Relaxed structures: I4/mmm CsAuCl3(100) on Fm-3m LiCl(100)

1 cell of CsAuCl3(100) on 6 of LiCl(100), with [010] along [011]; the film is strained by +0.0% and −1.9% in the plane and +1.3% along its normal. The learned potential PET-MAD placed the film on the substrate, for up to three pairs of terminations. DFT then relaxed up to 6 Å on each side of the interface, with the rest of the substrate held and the rest of the film rigid, and the same atoms of each slab alone.

The interface (14 Au, 90 Cl, 14 Cs and 48 Li atoms), relaxed in r2SCAN+rVV10:
166
Lattice="7.1879 0 0 0 10.7818 0 0 0 60.48" pbc="T T F"
Cl 0.003 3.591 7.462
Cl 3.597 3.591 7.462
Cl 0.003 7.185 7.462
Cl 3.597 7.185 7.462
Cl 0.003 10.779 7.462
Cl 3.597 10.779 7.462
Li 1.8 1.8 7.638
Li 5.394 1.8 7.638
Li 1.8 5.394 7.638
Li 5.394 5.394 7.638
Li 1.8 8.988 7.638
Li 5.394 8.988 7.638
Li 0.009 0.006 10.003
Li 3.603 0.006 10.003
Li 0.009 3.6 10.003
Li 3.603 3.6 10.003
Li 0.009 7.194 10.003
Li 3.603 7.194 10.003
Cl 1.797 1.795 10.069
Cl 5.391 1.795 10.069
Cl 1.797 5.388 10.069
Cl 5.391 5.388 10.069
Cl 1.797 8.982 10.069
Cl 5.391 8.982 10.069
Cl 0 0 12.587
Cl 3.594 0 12.587
Li 1.797 1.797 12.587
Li 5.391 1.797 12.587
Cl 0 3.594 12.587
Cl 3.594 3.594 12.587
Li 1.797 5.391 12.587
Li 5.391 5.391 12.587
Cl 0 7.188 12.587
Cl 3.594 7.188 12.587
Li 1.797 8.985 12.587
Li 5.391 8.985 12.587
Li 0 0 15.129
Li 3.594 0 15.129
Cl 1.797 1.797 15.129
Cl 5.391 1.797 15.129
Li 0 3.594 15.129
Li 3.594 3.594 15.129
Cl 1.797 5.391 15.129
Cl 5.391 5.391 15.129
Li 0 7.188 15.129
Li 3.594 7.188 15.129
Cl 1.797 8.985 15.129
Cl 5.391 8.985 15.129
Cl 0 0 17.67
Cl 3.594 0 17.67
Li 1.797 1.797 17.67
Li 5.391 1.797 17.67
Cl 0 3.594 17.67
Cl 3.594 3.594 17.67
Li 1.797 5.391 17.67
Li 5.391 5.391 17.67
Cl 0 7.188 17.67
Cl 3.594 7.188 17.67
Li 1.797 8.985 17.67
Li 5.391 8.985 17.67
Li 0 0 20.211
Li 3.594 0 20.211
Cl 1.797 1.797 20.211
Cl 5.391 1.797 20.211
Li 0 3.594 20.211
Li 3.594 3.594 20.211
Cl 1.797 5.391 20.211
Cl 5.391 5.391 20.211
Li 0 7.188 20.211
Li 3.594 7.188 20.211
Cl 1.797 8.985 20.211
Cl 5.391 8.985 20.211
Cl 0.018 0.03 22.732
Cl 3.576 0.03 22.733
Li 1.797 1.799 22.746
Cl 0.018 3.57 22.736
Cl 3.576 3.57 22.737
Li 5.391 1.8 22.788
Li 1.797 5.405 22.821
Li 5.391 5.403 22.783
Cl 0.014 7.189 22.752
Cl 3.58 7.189 22.752
Li 1.797 8.976 22.818
Li 5.391 8.979 22.778
Li 3.623 0 25.157
Li 7.159 0 25.157
Li 3.621 3.602 25.162
Li 7.16 3.602 25.161
Cl 5.39 5.338 25.223
Cl 5.391 9.049 25.212
Li 3.687 7.194 25.27
Li 7.095 7.193 25.27
Cl 5.391 1.802 25.351
Cl 1.796 5.328 25.363
Cl 1.796 9.057 25.351
Cl 1.797 1.798 25.563
Cl 3.615 7.226 27.728
Cl 7.16 7.226 27.729
Au 5.386 1.843 28.884
Cl 5.385 4.125 28.896
Cl 5.386 10.342 28.865
Cs 1.792 4.527 29.092
Cs 1.793 9.945 29.073
Au 5.387 7.233 29.247
Cl 3.755 7.241 30.913
Cl 7.017 7.241 30.914
Cl 0.141 1.843 31.108
Cl 3.444 1.843 31.108
Au 1.792 1.846 32.775
Cs 5.386 4.503 32.762
Cl 1.793 4.918 32.818
Au 1.793 7.239 32.836
Cl 1.792 9.56 32.817
Cs 5.386 9.976 32.762
Cl 0.139 1.849 34.449
Cl 3.446 1.848 34.448
Cl 3.733 7.24 34.815
Cl 7.04 7.24 34.815
Au 5.386 1.849 36.487
Cl 5.381 4.166 36.487
Cs 1.791 4.534 36.486
Au 5.386 7.24 36.487
Cs 1.793 9.945 36.487
Cl 5.391 10.313 36.487
Cl 3.733 7.239 38.159
Cl 7.04 7.239 38.159
Cl 0.139 1.849 38.525
Cl 3.446 1.849 38.525
Au 1.792 1.849 40.197
Cs 5.387 4.554 40.197
Cl 1.797 4.922 40.197
Au 1.792 7.24 40.197
Cl 1.788 9.557 40.197
Cs 5.385 9.925 40.197
Cl 0.139 1.849 41.869
Cl 3.446 1.848 41.869
Cl 3.733 7.24 42.235
Cl 7.04 7.24 42.236
Au 5.386 1.849 43.908
Cl 5.381 4.166 43.907
Cs 1.791 4.534 43.907
Au 5.386 7.24 43.908
Cs 1.793 9.945 43.908
Cl 5.391 10.313 43.908
Cl 3.733 7.239 45.58
Cl 7.04 7.239 45.58
Cl 0.139 1.849 45.946
Cl 3.446 1.849 45.946
Au 1.791 1.847 47.623
Cs 5.389 4.545 47.631
Cl 1.797 4.928 47.636
Cl 1.784 9.549 47.637
Cs 5.384 9.934 47.629
Au 1.792 7.239 47.655
Cl 0.147 1.846 49.301
Cl 3.43 1.848 49.306
Cl 3.769 7.243 49.714
Cl 7.001 7.244 49.714
Cs 1.788 4.646 51.255
Cs 1.792 9.843 51.26
Au 5.381 1.85 51.447
Au 5.384 7.239 51.406
Cl 5.376 4.132 51.492
Cl 5.387 10.351 51.495
Cl 3.681 7.236 52.988
Cl 7.084 7.244 52.994

The strained slab of I4/mmm CsAuCl3(100) alone (14 Au, 42 Cl and 14 Cs atoms), relaxed in r2SCAN+rVV10:
70
Lattice="7.1879 0 0 0 10.7818 0 0 0 40.32" pbc="T T F"
Cl 3.703 7.245 7.38
Cl 7.066 7.247 7.377
Au 5.385 1.857 8.928
Cl 5.382 4.136 8.919
Cl 5.389 10.359 8.911
Au 5.386 7.247 8.971
Cs 1.79 4.661 9.098
Cs 1.795 9.836 9.095
Cl 3.764 7.248 10.653
Cl 7.008 7.248 10.652
Cl 0.151 1.855 11.078
Cl 3.435 1.854 11.077
Au 1.794 1.854 12.743
Cs 5.388 4.551 12.717
Cl 1.794 4.935 12.723
Au 1.793 7.246 12.726
Cl 1.792 9.557 12.724
Cs 5.387 9.943 12.718
Cl 0.14 1.855 14.412
Cl 3.447 1.855 14.412
Cl 3.734 7.246 14.778
Cl 7.041 7.246 14.778
Cs 1.793 4.541 16.45
Au 5.388 1.855 16.45
Cl 5.383 4.172 16.45
Au 5.388 7.246 16.45
Cs 1.795 9.951 16.451
Cl 5.392 10.319 16.45
Cl 3.734 7.246 18.122
Cl 7.041 7.246 18.122
Cl 0.141 1.855 18.489
Cl 3.447 1.855 18.489
Au 1.794 1.855 20.161
Cs 5.388 4.56 20.161
Cl 1.798 4.929 20.161
Au 1.794 7.246 20.161
Cl 1.789 9.563 20.16
Cs 5.387 9.932 20.16
Cl 0.14 1.855 21.833
Cl 3.447 1.855 21.833
Cl 3.734 7.246 22.199
Cl 7.041 7.246 22.199
Au 5.388 1.855 23.871
Cl 5.383 4.172 23.871
Cs 1.793 4.541 23.87
Au 5.388 7.246 23.871
Cs 1.795 9.951 23.871
Cl 5.392 10.319 23.871
Cl 3.734 7.246 25.543
Cl 7.041 7.246 25.543
Cl 0.141 1.855 25.909
Cl 3.447 1.855 25.909
Au 1.792 1.854 27.586
Cs 5.39 4.552 27.594
Cl 1.798 4.934 27.6
Au 1.794 7.245 27.618
Cl 1.786 9.555 27.6
Cs 5.385 9.94 27.593
Cl 0.148 1.852 29.264
Cl 3.431 1.854 29.269
Cl 3.771 7.249 29.678
Cl 7.003 7.25 29.677
Cs 1.79 4.652 31.219
Cs 1.794 9.849 31.223
Au 5.382 1.857 31.411
Au 5.386 7.246 31.369
Cl 5.378 4.138 31.456
Cl 5.389 10.357 31.459
Cl 3.682 7.242 32.951
Cl 7.085 7.25 32.957
